Relaxed crystal structures

In15MoO24 (C2), relaxed in r2SCAN:
{"group": "I2", "cell": {"a": 10.168, "b": 10.138, "c": 10.162, "beta": 90.02}, "sites": [["Mo", "2a", 0, 0.2832, 0], ["In", "2a", 0, 0.7829, 0], ["In", "2b", 0.5, 0.2164, 0], ["In", "2b", 0.5, 0.7165, 0], ["In", "4c", 0.7508, 0.2486, 0.2829], ["In", "4c", 0.7499, 0.2512, 0.7836], ["In", "4c", 0.0331, 0.0004, 0.2498], ["In", "4c", 0.5317, -0.0001, 0.2504], ["In", "4c", 0.7504, 0.0007, 0.0016], ["In", "4c", 0.7501, 0.4997, -0.0004], ["O", "4c", 0.3793, 0.0945, 0.1407], ["O", "4c", 0.8856, 0.4021, 0.8655], ["O", "4c", 0.1187, 0.9036, 0.8588], ["O", "4c", 0.6187, 0.5939, 0.1394], ["O", "4c", 0.8459, 0.1404, 0.6334], ["O", "4c", 0.1545, 0.8625, 0.1315], ["O", "4c", 0.1466, 0.3502, 0.875], ["O", "4c", 0.347, 0.1403, 0.8678], ["O", "4c", 0.8901, 0.6301, 0.0959], ["O", "4c", 0.3906, 0.8678, 0.9016], ["O", "4c", 0.6105, 0.3679, 0.9043], ["O", "4c", 0.1056, 0.1377, 0.0922]]}

MgIn14TcO24 (P-1), relaxed in r2SCAN:
{"group": "P-1", "cell": {"a": 8.756, "b": 8.739, "c": 8.746, "alpha": 70.56, "beta": 70.46, "gamma": 109.54}, "sites": [["Tc", "1a", 0, 0, 0], ["Mg", "1g", 0, 0.5, 0.5], ["In", "1f", 0.5, 0, 0.5], ["In", "1e", 0.5, 0.5, 0], ["In", "2i", 0.5382, 0.2861, 0.7484], ["In", "2i", 0.9663, 0.2135, 0.2547], ["In", "2i", 0.2473, 0.9589, 0.284], ["In", "2i", 0.7523, 0.5338, 0.2158], ["In", "2i", 0.2834, 0.7524, 0.9685], ["In", "2i", 0.2141, 0.2545, 0.5344], ["O", "2i", 0.729, 0.9518, 0.5082], ["O", "2i", 0.5331, 0.5417, 0.7276], ["O", "2i", 0.9603, 0.2175, 0.9955], ["O", "2i", 0.7775, 0.2725, 0.7682], ["O", "2i", 0.7751, 0.5385, 0.9556], ["O", "2i", 0.9922, 0.7281, 0.542], ["O", "2i", 0.2592, 0.2118, 0.7823], ["O", "2i", 0.5064, 0.9607, 0.267], ["O", "2i", 0.2337, 0.5071, 0.5402], ["O", "2i", 0.26, 0.7281, 0.7331], ["O", "2i", 0.0463, 0.0058, 0.2118], ["O", "2i", 0.5468, 0.7738, 0.96]]}

MgIn14TcO24 (P-1), relaxed in HSEsol:
{"group": "P-1", "cell": {"a": 8.671, "b": 8.652, "c": 8.662, "alpha": 70.57, "beta": 70.45, "gamma": 109.54}, "sites": [["Tc", "1a", 0, 0, 0], ["Mg", "1g", 0, 0.5, 0.5], ["In", "1f", 0.5, 0, 0.5], ["In", "1e", 0.5, 0.5, 0], ["In", "2i", 0.5379, 0.2858, 0.7487], ["In", "2i", 0.9662, 0.2134, 0.2545], ["In", "2i", 0.2473, 0.9592, 0.284], ["In", "2i", 0.7522, 0.5339, 0.2156], ["In", "2i", 0.2835, 0.7525, 0.9684], ["In", "2i", 0.2143, 0.2544, 0.5345], ["O", "2i", 0.7289, 0.9519, 0.5082], ["O", "2i", 0.5328, 0.5415, 0.7278], ["O", "2i", 0.9607, 0.2174, 0.9952], ["O", "2i", 0.7766, 0.2713, 0.7689], ["O", "2i", 0.7751, 0.5382, 0.9557], ["O", "2i", 0.992, 0.7293, 0.5418], ["O", "2i", 0.2587, 0.2112, 0.7826], ["O", "2i", 0.5065, 0.9611, 0.2669], ["O", "2i", 0.235, 0.5073, 0.5398], ["O", "2i", 0.2597, 0.7281, 0.7333], ["O", "2i", 0.0462, 0.006, 0.2112], ["O", "2i", 0.5467, 0.7736, 0.9601]]}

MgIn14RuO24 (C2), relaxed in r2SCAN:
{"group": "I2", "cell": {"a": 10.113, "b": 10.043, "c": 10.12, "beta": 90.2}, "sites": [["Ru", "2a", 0, 0.2854, 0], ["Mg", "2a", 0, 0.7818, 0], ["In", "2b", 0.5, 0.2159, 0], ["In", "2b", 0.5, 0.7154, 0], ["In", "4c", 0.7474, 0.2478, 0.2866], ["In", "4c", 0.7494, 0.2531, 0.7823], ["In", "4c", 0.032, -0.0009, 0.2478], ["In", "4c", 0.5325, 0.0015, 0.2518], ["In", "4c", 0.7535, -0.0001, 0.0019], ["In", "4c", 0.7531, 0.5015, -0.0004], ["O", "4c", 0.3779, 0.0933, 0.1413], ["O", "4c", 0.8893, 0.4036, 0.8692], ["O", "4c", 0.1184, 0.903, 0.86], ["O", "4c", 0.6194, 0.5919, 0.1387], ["O", "4c", 0.8467, 0.1402, 0.6342], ["O", "4c", 0.1528, 0.8628, 0.1312], ["O", "4c", 0.1428, 0.3387, 0.8757], ["O", "4c", 0.3473, 0.1406, 0.8683], ["O", "4c", 0.8924, 0.6304, 0.0944], ["O", "4c", 0.3915, 0.8681, 0.9003], ["O", "4c", 0.612, 0.3685, 0.9063], ["O", "4c", 0.1049, 0.1447, 0.0928]]}

SrIn14TcO24 (P-1), relaxed in r2SCAN:
{"group": "P-1", "cell": {"a": 8.857, "b": 8.822, "c": 8.804, "alpha": 70.83, "beta": 70.48, "gamma": 109.68}, "sites": [["Tc", "1a", 0, 0, 0], ["Sr", "1g", 0, 0.5, 0.5], ["In", "1f", 0.5, 0, 0.5], ["In", "1e", 0.5, 0.5, 0], ["In", "2i", 0.5264, 0.2746, 0.7595], ["In", "2i", 0.9665, 0.2097, 0.2515], ["In", "2i", 0.2475, 0.9711, 0.2837], ["In", "2i", 0.7489, 0.5336, 0.212], ["In", "2i", 0.2869, 0.7568, 0.9609], ["In", "2i", 0.2269, 0.2551, 0.5328], ["O", "2i", 0.7224, 0.9504, 0.5049], ["O", "2i", 0.5303, 0.538, 0.7354], ["O", "2i", 0.9629, 0.22, 0.991], ["O", "2i", 0.7466, 0.2355, 0.7958], ["O", "2i", 0.7784, 0.536, 0.952], ["O", "2i", 0.9867, 0.7594, 0.5379], ["O", "2i", 0.257, 0.2076, 0.7882], ["O", "2i", 0.5063, 0.9636, 0.2704], ["O", "2i", 0.2688, 0.5123, 0.5318], ["O", "2i", 0.2547, 0.725, 0.7328], ["O", "2i", 0.0432, 0.0058, 0.2099], ["O", "2i", 0.5486, 0.7704, 0.9555]]}

LiIn14RuO24 (P-1), relaxed in r2SCAN:
{"group": "P-1", "cell": {"a": 8.819, "b": 8.726, "c": 8.781, "alpha": 70.85, "beta": 70.09, "gamma": 109.86}, "sites": [["Ru", "1a", 0, 0, 0], ["Li", "1g", 0, 0.5, 0.5], ["In", "1f", 0.5, 0, 0.5], ["In", "1e", 0.5, 0.5, 0], ["In", "2i", 0.5408, 0.285, 0.7508], ["In", "2i", 0.9654, 0.2118, 0.2561], ["In", "2i", 0.2452, 0.9565, 0.2858], ["In", "2i", 0.7493, 0.5322, 0.2144], ["In", "2i", 0.2846, 0.7546, 0.9684], ["In", "2i", 0.2178, 0.2572, 0.5328], ["O", "2i", 0.7248, 0.9491, 0.5037], ["O", "2i", 0.531, 0.5382, 0.7337], ["O", "2i", 0.9597, 0.2111, 0.994], ["O", "2i", 0.7712, 0.2661, 0.7739], ["O", "2i", 0.7775, 0.5396, 0.955], ["O", "2i", 0.9887, 0.7458, 0.5391], ["O", "2i", 0.2542, 0.2006, 0.7951], ["O", "2i", 0.5044, 0.9602, 0.2698], ["O", "2i", 0.2535, 0.5074, 0.5398], ["O", "2i", 0.2551, 0.7266, 0.7381], ["O", "2i", 0.0466, 0.0047, 0.2027], ["O", "2i", 0.549, 0.7751, 0.9552]]}

ZnIn14TcO24 (P-1), relaxed in r2SCAN:
{"group": "P-1", "cell": {"a": 8.76, "b": 8.739, "c": 8.755, "alpha": 70.58, "beta": 70.41, "gamma": 109.57}, "sites": [["Tc", "1a", 0, 0, 0], ["Zn", "1g", 0, 0.5, 0.5], ["In", "1f", 0.5, 0, 0.5], ["In", "1e", 0.5, 0.5, 0], ["In", "2i", 0.5379, 0.2858, 0.7487], ["In", "2i", 0.9661, 0.2135, 0.2545], ["In", "2i", 0.2471, 0.9591, 0.2843], ["In", "2i", 0.7522, 0.5338, 0.2154], ["In", "2i", 0.283, 0.752, 0.9688], ["In", "2i", 0.2147, 0.2545, 0.5345], ["O", "2i", 0.7285, 0.9517, 0.5079], ["O", "2i", 0.5329, 0.5417, 0.7284], ["O", "2i", 0.9603, 0.2177, 0.9952], ["O", "2i", 0.7773, 0.2722, 0.7678], ["O", "2i", 0.7753, 0.5384, 0.9553], ["O", "2i", 0.9915, 0.7301, 0.5416], ["O", "2i", 0.2592, 0.2117, 0.7825], ["O", "2i", 0.5065, 0.9611, 0.2668], ["O", "2i", 0.2367, 0.5075, 0.5395], ["O", "2i", 0.2596, 0.7278, 0.7333], ["O", "2i", 0.0463, 0.0061, 0.2113], ["O", "2i", 0.5465, 0.7739, 0.9601]]}

MnIn14TcO24 (P-1), relaxed in r2SCAN:
{"group": "P-1", "cell": {"a": 8.78, "b": 8.756, "c": 8.76, "alpha": 70.64, "beta": 70.44, "gamma": 109.6}, "sites": [["Tc", "1a", 0, 0, 0], ["Mn", "1g", 0, 0.5, 0.5], ["In", "1f", 0.5, 0, 0.5], ["In", "1e", 0.5, 0.5, 0], ["In", "2i", 0.5355, 0.2838, 0.7506], ["In", "2i", 0.9663, 0.213, 0.2539], ["In", "2i", 0.2475, 0.9617, 0.2839], ["In", "2i", 0.7516, 0.5336, 0.2149], ["In", "2i", 0.2837, 0.753, 0.9674], ["In", "2i", 0.2169, 0.2543, 0.5342], ["O", "2i", 0.7275, 0.9517, 0.5074], ["O", "2i", 0.5325, 0.541, 0.7294], ["O", "2i", 0.9608, 0.2181, 0.9945], ["O", "2i", 0.7727, 0.2665, 0.772], ["O", "2i", 0.7757, 0.5379, 0.9548], ["O", "2i", 0.9908, 0.7345, 0.5408], ["O", "2i", 0.2587, 0.211, 0.7834], ["O", "2i", 0.5063, 0.9615, 0.2673], ["O", "2i", 0.2415, 0.5083, 0.538], ["O", "2i", 0.2589, 0.7275, 0.7331], ["O", "2i", 0.0457, 0.0059, 0.2114], ["O", "2i", 0.5467, 0.7731, 0.9595]]}

MgIn14TcO24 (P1), relaxed in r2SCAN:
{"group": "P1", "cell": {"a": 8.758, "b": 8.745, "c": 8.731, "alpha": 70.57, "beta": 70.49, "gamma": 109.57}, "sites": [["Tc", "1a", -0.0002, 0.001, 0.0032], ["Mg", "1a", 0.9651, 0.2144, 0.2528], ["In", "1a", -0.0005, 0.4969, 0.4979], ["In", "1a", 0.5056, 0.0031, 0.4966], ["In", "1a", 0.494, 0.4971, 0.0029], ["In", "1a", 0.5317, 0.2818, 0.7529], ["In", "1a", 0.4685, 0.7177, 0.2478], ["In", "1a", 0.0349, 0.7877, 0.7478], ["In", "1a", 0.248, 0.9656, 0.2818], ["In", "1a", 0.7527, 0.0353, 0.7116], ["In", "1a", 0.7532, 0.5319, 0.2134], ["In", "1a", 0.2427, 0.4615, 0.7932], ["In", "1a", 0.2824, 0.747, 0.9666], ["In", "1a", 0.719, 0.2481, 0.0355], ["In", "1a", 0.2136, 0.2514, 0.5341], ["In", "1a", 0.7829, 0.7516, 0.4652], ["O", "1a", 0.732, 0.9571, 0.5035], ["O", "1a", 0.2719, 0.0473, 0.4913], ["O", "1a", 0.5316, 0.5405, 0.7277], ["O", "1a", 0.467, 0.4584, 0.2737], ["O", "1a", 0.9589, 0.215, 0.9971], ["O", "1a", 0.0398, 0.7804, 0.0068], ["O", "1a", 0.7726, 0.2656, 0.7726], ["O", "1a", 0.2275, 0.7331, 0.2277], ["O", "1a", 0.7743, 0.5394, 0.9524], ["O", "1a", 0.2186, 0.4566, 0.0508], ["O", "1a", 0.9917, 0.7299, 0.5417], ["O", "1a", 0.0085, 0.2686, 0.4542], ["O", "1a", 0.7411, 0.7861, 0.219], ["O", "1a", 0.258, 0.2117, 0.7819], ["O", "1a", 0.5053, 0.9609, 0.2661], ["O", "1a", 0.4922, 0.0375, 0.7347], ["O", "1a", 0.2369, 0.5074, 0.5403], ["O", "1a", 0.762, 0.4933, 0.4622], ["O", "1a", 0.2606, 0.7279, 0.7294], ["O", "1a", 0.7451, 0.2741, 0.2663], ["O", "1a", 0.9536, 0.9934, 0.7882], ["O", "1a", 0.046, 0.0071, 0.2126], ["O", "1a", 0.5461, 0.7726, 0.9605], ["O", "1a", 0.4562, 0.2278, 0.0388]]}
